Relaxed structures from a DFT study of RuCp2 adsorbed on Si(110), with one H on each top Si atom

They can include metastable forms and reference structures, such as a clean host or a free molecule. Learned potentials proposed many of the starting structures, and made any amorphous part.

A slab (C10H34RuSi60), relaxed in r2SCAN+rVV10 with the first 24 atoms held:
105
Lattice="11.531 0 0 0 10.8715 0 0 0 31" pbc="T T F"
H 0 0.874 5
H 3.844 0.874 5
H 7.687 0.874 5
H 1.922 3.203 5
H 5.766 3.203 5
H 9.609 3.203 5
H 0 6.309 5
H 3.844 6.309 5
H 7.687 6.309 5
H 1.922 8.639 5
H 5.766 8.639 5
H 9.609 8.639 5
Si 0 0 6.214
Si 3.844 0 6.214
Si 7.687 0 6.214
Si 1.922 4.077 6.214
Si 5.766 4.077 6.214
Si 9.609 4.077 6.214
Si 0 5.436 6.214
Si 3.844 5.436 6.214
Si 7.687 5.436 6.214
Si 1.922 9.513 6.214
Si 5.766 9.513 6.214
Si 9.609 9.513 6.214
Si 0 1.359 8.127
Si 3.843 1.359 8.129
Si 7.688 1.359 8.129
Si 1.922 2.718 8.128
Si 5.766 2.717 8.128
Si 9.61 2.718 8.129
Si 0 6.795 8.13
Si 3.844 6.796 8.126
Si 7.688 6.796 8.129
Si 1.922 8.154 8.13
Si 5.766 8.155 8.129
Si 9.61 8.154 8.129
Si 0.001 0.001 10.046
Si 3.843 0 10.049
Si 7.689 -0.001 10.048
Si 1.922 4.077 10.047
Si 5.765 4.077 10.045
Si 9.61 4.078 10.047
Si 3.844 5.436 10.043
Si 7.687 5.436 10.047
Si 5.766 9.514 10.049
Si 9.611 9.511 10.049
Si 0.001 5.437 10.051
Si 1.921 9.512 10.051
Si 0.002 1.361 11.964
Si 3.843 1.36 11.969
Si 7.688 1.358 11.968
Si 1.923 2.723 11.969
Si 5.766 2.718 11.964
Si 9.61 2.718 11.965
Si 0.002 6.79 11.976
Si 3.845 6.794 11.961
Si 7.687 6.796 11.966
Si 1.922 8.154 11.974
Si 5.765 8.156 11.969
Si 9.611 8.151 11.969
Si 1.93 4.08 13.888
Si 5.769 4.087 13.872
Si 9.607 4.084 13.876
Si 0.004 5.42 13.889
Si 3.849 5.431 13.872
Si 7.689 5.431 13.877
Si 1.92 9.525 13.885
Si 5.764 9.522 13.882
Si 9.608 9.519 13.878
Si 3.844 10.867 13.882
Si 7.687 10.863 13.88
Si 11.526 10.864 13.872
H 3.847 0.876 15.093
H 7.689 0.866 15.093
H 11.513 0.873 15.078
H 1.942 3.202 15.098
H 5.774 3.206 15.081
H 9.587 3.202 15.084
H 3.863 6.323 15.07
H 7.688 6.301 15.092
H 11.527 6.297 15.101
H 5.763 8.648 15.095
H 9.612 8.648 15.093
H 1.919 8.653 15.101
H 11.316 2.829 16.66
H 4.069 3.954 16.701
H 1.845 1.092 16.825
H 2.007 5.706 16.756
C 0.233 2.461 17.57
C 3.596 4.357 17.585
C 2.505 5.279 17.614
C 1.323 1.541 17.658
Ru 1.901 3.425 18.584
C 11.369 2.805 18.899
C 3.957 4.057 18.934
C 1.601 1.317 19.041
C 2.191 5.548 18.981
H 4.749 3.395 19.246
H 10.569 3.478 19.168
H 1.415 6.21 19.334
H 2.367 0.668 19.436
C 0.683 2.098 19.808
C 3.088 4.793 19.797
H 0.635 2.143 20.885
H 3.108 4.782 20.875

A slab (C10H34RuSi60), relaxed in r2SCAN+rVV10 with the first 24 atoms held:
105
Lattice="11.531 0 0 0 10.8715 0 0 0 31" pbc="T T F"
H 0 0.874 5
H 3.844 0.874 5
H 7.687 0.874 5
H 1.922 3.203 5
H 5.766 3.203 5
H 9.609 3.203 5
H 0 6.309 5
H 3.844 6.309 5
H 7.687 6.309 5
H 1.922 8.639 5
H 5.766 8.639 5
H 9.609 8.639 5
Si 0 0 6.214
Si 3.844 0 6.214
Si 7.687 0 6.214
Si 1.922 4.077 6.214
Si 5.766 4.077 6.214
Si 9.609 4.077 6.214
Si 0 5.436 6.214
Si 3.844 5.436 6.214
Si 7.687 5.436 6.214
Si 1.922 9.513 6.214
Si 5.766 9.513 6.214
Si 9.609 9.513 6.214
Si 0.002 1.359 8.129
Si 3.845 1.36 8.127
Si 7.688 1.359 8.129
Si 1.923 2.718 8.129
Si 5.766 2.718 8.128
Si 9.61 2.717 8.128
Si 0.001 6.797 8.126
Si 3.845 6.795 8.129
Si 7.689 6.796 8.128
Si 1.923 8.155 8.13
Si 5.766 8.154 8.129
Si 9.61 8.155 8.129
Si 0.003 0.001 10.049
Si 3.845 0.002 10.046
Si 7.688 0 10.048
Si 1.924 4.078 10.047
Si 5.768 4.079 10.046
Si 9.612 4.077 10.046
Si 0.003 5.437 10.042
Si 3.845 5.437 10.05
Si 7.691 5.436 10.047
Si 5.766 9.512 10.049
Si 9.611 9.515 10.048
Si 1.925 9.513 10.05
Si 0.004 1.361 11.968
Si 3.845 1.361 11.963
Si 7.691 1.359 11.968
Si 1.924 2.724 11.97
Si 5.769 2.718 11.964
Si 9.612 2.719 11.966
Si 0.003 6.798 11.958
Si 3.846 6.792 11.974
Si 7.692 6.796 11.966
Si 1.925 8.156 11.973
Si 5.768 8.152 11.968
Si 9.612 8.157 11.967
Si 1.919 4.086 13.886
Si 5.774 4.085 13.873
Si 9.613 4.09 13.875
Si 0.001 5.437 13.869
Si 3.847 5.421 13.887
Si 7.692 5.431 13.877
Si 1.927 9.526 13.886
Si 5.771 9.519 13.877
Si 9.613 9.522 13.881
Si 0.003 10.867 13.881
Si 3.853 10.865 13.871
Si 7.691 10.864 13.88
H 3.87 0.872 15.077
H 7.688 0.866 15.093
H 11.525 0.877 15.09
H 1.903 3.213 15.099
H 5.795 3.202 15.08
H 9.614 3.213 15.087
H 3.859 6.301 15.097
H 7.69 6.303 15.092
H 11.521 6.33 15.067
H 5.765 8.648 15.092
H 9.614 8.648 15.094
H 1.928 8.654 15.101
H 4.107 2.843 16.62
H 1.933 1.243 16.71
H 1.99 5.8 16.734
H 11.348 4.189 16.767
C 3.627 2.471 17.514
C 2.477 1.625 17.561
C 0.354 4.555 17.63
C 1.504 5.402 17.613
Ru 2.022 3.508 18.557
C 2.174 1.367 18.933
C 4.036 2.736 18.857
C 0.032 4.274 18.993
C 1.894 5.643 18.966
H 4.878 3.341 19.155
H 1.363 0.757 19.299
H 10.742 3.664 19.337
H 2.727 6.25 19.286
C 3.138 2.054 19.734
C 0.984 4.947 19.819
H 3.18 2.052 20.812
H 1.008 4.934 20.897

A slab (C10H34RuSi60), relaxed in r2SCAN+rVV10 with the first 24 atoms held:
105
Lattice="11.531 0 0 0 10.8715 0 0 0 31" pbc="T T F"
H 0 0.874 5
H 3.844 0.874 5
H 7.687 0.874 5
H 1.922 3.203 5
H 5.766 3.203 5
H 9.609 3.203 5
H 0 6.309 5
H 3.844 6.309 5
H 7.687 6.309 5
H 1.922 8.639 5
H 5.766 8.639 5
H 9.609 8.639 5
Si 0 0 6.214
Si 3.844 0 6.214
Si 7.687 0 6.214
Si 1.922 4.077 6.214
Si 5.766 4.077 6.214
Si 9.609 4.077 6.214
Si 0 5.436 6.214
Si 3.844 5.436 6.214
Si 7.687 5.436 6.214
Si 1.922 9.513 6.214
Si 5.766 9.513 6.214
Si 9.609 9.513 6.214
Si 0.001 1.359 8.129
Si 3.844 1.359 8.128
Si 7.687 1.359 8.129
Si 1.922 2.718 8.128
Si 5.765 2.718 8.128
Si 9.609 2.717 8.129
Si 0 6.796 8.129
Si 3.844 6.795 8.13
Si 7.687 6.797 8.125
Si 1.922 8.155 8.13
Si 5.765 8.155 8.13
Si 9.609 8.155 8.129
Si 0.001 0 10.048
Si 3.844 0.002 10.049
Si 7.685 0.001 10.05
Si 1.922 4.078 10.046
Si 5.766 4.078 10.046
Si 9.609 4.077 10.048
Si -0.001 5.436 10.048
Si 3.844 5.437 10.05
Si 7.687 5.436 10.04
Si 1.923 9.513 10.05
Si 9.609 9.516 10.047
Si 5.764 9.513 10.05
Si -0.001 1.358 11.968
Si 3.846 1.362 11.969
Si 7.685 1.361 11.97
Si 1.921 2.717 11.964
Si 5.767 2.726 11.97
Si 9.609 2.718 11.968
Si 3.843 6.79 11.975
Si 7.688 6.798 11.955
Si 11.53 6.798 11.966
Si 1.923 8.153 11.97
Si 5.764 8.154 11.972
Si 9.608 8.158 11.966
Si 1.914 4.084 13.873
Si 5.774 4.089 13.887
Si 9.608 4.09 13.875
Si 3.841 5.42 13.889
Si 7.692 5.439 13.866
Si 11.529 5.433 13.877
Si 1.921 9.521 13.88
Si 5.764 9.521 13.885
Si 9.608 9.522 13.88
Si -0.001 10.864 13.88
Si 3.842 10.865 13.878
Si 7.686 10.865 13.881
H 0 0.867 15.092
H 3.837 0.866 15.091
H 7.69 0.873 15.091
H 1.89 3.202 15.08
H 5.801 3.211 15.095
H 9.604 3.22 15.093
H 0.002 6.304 15.092
H 3.822 6.301 15.099
H 7.711 6.337 15.059
H 1.923 8.648 15.094
H 5.763 8.648 15.1
H 9.607 8.647 15.093
H 3.669 2.933 16.54
H 5.763 5.932 16.61
H 5.847 1.385 16.908
H 7.937 4.36 16.946
C 4.081 2.635 17.492
C 6.171 5.601 17.554
C 5.234 1.814 17.687
C 7.323 4.774 17.732
Ru 5.587 3.77 18.582
C 3.564 2.985 18.776
C 5.66 5.932 18.846
H 2.694 3.595 18.965
H 4.798 6.549 19.047
C 5.431 1.659 19.093
C 7.524 4.595 19.135
H 6.219 1.091 19.564
H 8.316 4.023 19.594
C 4.399 2.382 19.767
C 6.496 5.31 19.823
H 4.271 2.457 20.835
H 6.376 5.373 20.894

A slab (C10H34RuSi60), relaxed in r2SCAN+rVV10 with the first 24 atoms held:
105
Lattice="11.531 0 0 0 10.8715 0 0 0 31" pbc="T T F"
H 0 0.874 5
H 3.844 0.874 5
H 7.687 0.874 5
H 1.922 3.203 5
H 5.766 3.203 5
H 9.609 3.203 5
H 0 6.309 5
H 3.844 6.309 5
H 7.687 6.309 5
H 1.922 8.639 5
H 5.766 8.639 5
H 9.609 8.639 5
Si 0 0 6.214
Si 3.844 0 6.214
Si 7.687 0 6.214
Si 1.922 4.077 6.214
Si 5.766 4.077 6.214
Si 9.609 4.077 6.214
Si 0 5.436 6.214
Si 3.844 5.436 6.214
Si 7.687 5.436 6.214
Si 1.922 9.513 6.214
Si 5.766 9.513 6.214
Si 9.609 9.513 6.214
Si 0 1.359 8.129
Si 3.843 1.36 8.127
Si 7.686 1.359 8.129
Si 1.922 2.718 8.128
Si 5.765 2.718 8.129
Si 9.609 2.717 8.128
Si 0 6.796 8.127
Si 3.843 6.795 8.13
Si 7.687 6.795 8.129
Si 1.922 8.154 8.13
Si 5.765 8.154 8.129
Si 9.609 8.154 8.129
Si 0 0 10.049
Si 3.843 0 10.044
Si 7.686 -0.001 10.048
Si 1.921 4.077 10.047
Si 5.765 4.078 10.048
Si 9.609 4.077 10.045
Si 0 5.436 10.044
Si 7.688 5.436 10.047
Si 5.764 9.511 10.048
Si 9.608 9.513 10.049
Si 3.842 5.437 10.05
Si 1.922 9.512 10.051
Si 0 1.36 11.967
Si 3.842 1.36 11.961
Si 7.687 1.358 11.968
Si 1.921 2.721 11.968
Si 5.764 2.718 11.966
Si 9.608 2.718 11.963
Si -0.001 6.794 11.963
Si 3.841 6.792 11.975
Si 7.687 6.794 11.967
Si 1.921 8.156 11.975
Si 5.764 8.151 11.968
Si 9.609 8.154 11.969
Si 1.916 4.079 13.887
Si 5.765 4.083 13.878
Si 9.605 4.086 13.872
Si 3.839 5.421 13.887
Si 7.685 5.429 13.878
Si 11.528 5.43 13.874
Si 1.923 9.528 13.888
Si 5.767 9.518 13.876
Si 9.61 9.521 13.88
Si 3.85 10.864 13.87
Si 7.687 10.863 13.879
Si 11.528 10.868 13.88
H 3.87 0.877 15.072
H 7.685 0.864 15.093
H 11.516 0.879 15.089
H 1.909 3.204 15.1
H 5.777 3.204 15.088
H 9.598 3.203 15.079
H 3.846 6.298 15.099
H 7.687 6.301 15.093
H 11.518 6.319 15.075
H 5.762 8.647 15.091
H 9.611 8.648 15.094
H 1.924 8.656 15.103
H 1.895 1.067 16.638
H 11.268 3.975 16.662
H 4.071 2.656 16.815
H 1.91 5.581 16.808
C 2.36 1.409 17.551
C 3.51 2.251 17.645
C 0.215 4.323 17.566
C 1.365 5.167 17.643
Ru 1.816 3.252 18.577
C 1.93 1.097 18.877
C 11.333 4.014 18.898
C 3.793 2.459 19.03
C 1.664 5.379 19.024
H 1.088 0.476 19.141
H 10.491 3.399 19.174
H 4.604 3.047 19.43
H 2.474 5.977 19.412
C 2.817 1.746 19.791
C 0.698 4.667 19.799
H 2.76 1.701 20.868
H 0.652 4.631 20.877
